Relaxed structures: P-3m1 PtSe2(0001) on Im-3m V(110)

4 cells of PtSe2(0001) on 8 of V(110), with [1-100] along [3-31]; the film is strained by +4.9% and −0.7% in the plane and −2.9% along its normal. The learned potential PET-MAD placed the film on the substrate, for up to three pairs of terminations. DFT then relaxed up to 6 Å on each side of the interface, with the rest of the substrate held and the rest of the film rigid, and the same atoms of each slab alone.

The interface (12 Pt, 24 Se and 48 V atoms), relaxed in r2SCAN+rVV10:
84
Lattice="-4.2996 4.8645 0 -6.0195 -4.8645 0 0 0 38.4" pbc="T T F"
V -5.157 -3.66 6.669
V -8.597 -1.228 6.669
V -6.017 -1.228 6.669
V -3.437 -1.228 6.669
V -6.877 1.204 6.669
V -4.297 1.204 6.669
V -1.717 1.204 6.669
V -5.157 3.636 6.669
V -6.879 -2.441 8.634
V -4.299 -2.441 8.634
V -7.739 -0.009 8.634
V -5.159 -0.009 8.634
V -2.579 -0.009 8.634
V -6.019 2.423 8.634
V -3.439 2.423 8.634
V -4.299 4.855 8.634
V -5.16 -3.65 10.768
V -8.6 -1.218 10.768
V -6.02 -1.218 10.768
V -3.44 -1.218 10.768
V -6.88 1.214 10.768
V -4.3 1.214 10.768
V -1.721 1.214 10.768
V -5.16 3.647 10.768
V -4.319 -2.404 12.828
V -7.728 0.005 12.83
V -5.15 0.017 12.85
V -6.882 -2.439 12.854
V -2.573 0.002 12.882
V -0.013 -0.009 12.865
V -6.013 2.438 12.872
V -3.414 2.415 12.87
V -5.185 -3.653 14.89
V -8.559 -1.212 14.933
V -6.026 -1.211 14.924
V -6.865 1.273 14.908
V -3.432 -1.162 14.967
V -4.258 1.219 14.991
V -1.707 1.206 15.03
V -5.14 3.634 14.995
V -4.386 -2.405 16.849
V -7.691 0.099 16.835
V -10.276 -0.025 16.972
V -5.191 -0.007 16.982
V -5.983 2.473 17.026
V -3.318 2.52 17.016
V -6.826 -2.446 17.141
V -2.56 -0.009 17.231
Se -3.323 -1.92 18.926
Se -4.413 1.402 18.868
Se -7.629 -0.873 19.051
Se -0.8 0.598 19.169
Pt -2.98 0.05 20.535
Pt -3.702 3.755 20.535
Pt -6.111 -2.325 20.6
Pt -6.565 1.277 20.557
Se -5.182 -0.393 21.74
Se -8.809 1.012 21.655
Se -2.399 2.118 21.82
Se -5.787 3.302 21.757
Se -3.687 -1.951 24.158
Se -7.341 -0.735 24.158
Se -0.677 0.481 24.158
Se -4.332 1.698 24.158
Pt -5.886 -2.353 25.423
Pt -2.876 0.079 25.423
Pt -6.53 1.295 25.423
Pt -3.521 3.727 25.423
Se -5.072 -0.325 26.684
Se -8.726 0.891 26.684
Se -2.062 2.108 26.684
Se -5.717 3.324 26.684
Se -3.539 -1.943 29.332
Se -7.193 -0.727 29.332
Se -0.529 0.489 29.332
Se -4.184 1.705 29.332
Pt -5.73 -2.344 30.582
Pt -2.721 0.088 30.582
Pt -6.375 1.304 30.582
Pt -3.366 3.736 30.582
Se -4.912 -0.316 31.847
Se -8.567 0.9 31.847
Se -1.903 2.116 31.847
Se -5.557 3.332 31.847

The strained slab of P-3m1 PtSe2(0001) alone (12 Pt and 24 Se atoms), relaxed in r2SCAN+rVV10:
36
Lattice="-4.2996 4.8645 0 -6.0195 -4.8645 0 0 0 25.92" pbc="T T F"
Se -3.789 -1.956 6.536
Se -7.444 -0.741 6.535
Se -0.781 0.475 6.535
Se -4.434 1.692 6.536
Pt -5.981 -2.359 7.801
Pt -2.972 0.073 7.802
Pt -6.626 1.289 7.801
Pt -3.616 3.722 7.8
Se -5.165 -0.33 9.05
Se -2.155 2.103 9.049
Se -5.809 3.318 9.049
Se -8.819 0.886 9.05
Se -3.623 -1.938 11.696
Se -7.278 -0.722 11.696
Se -0.614 0.494 11.696
Se -4.268 1.71 11.696
Pt -5.822 -2.341 12.961
Pt -2.813 0.091 12.961
Pt -6.467 1.308 12.961
Pt -3.458 3.74 12.961
Se -5.009 -0.312 14.223
Se -8.663 0.904 14.223
Se -1.999 2.12 14.223
Se -5.654 3.336 14.223
Se -3.475 -1.93 16.871
Se -7.13 -0.714 16.871
Se -0.466 0.502 16.871
Se -4.12 1.718 16.871
Pt -5.667 -2.332 18.12
Pt -9.322 -1.116 18.12
Pt -2.658 0.1 18.12
Pt -6.312 1.316 18.12
Se -7.859 -2.736 19.385
Se -4.849 -0.304 19.385
Se -8.504 0.912 19.385
Se -5.494 3.344 19.385
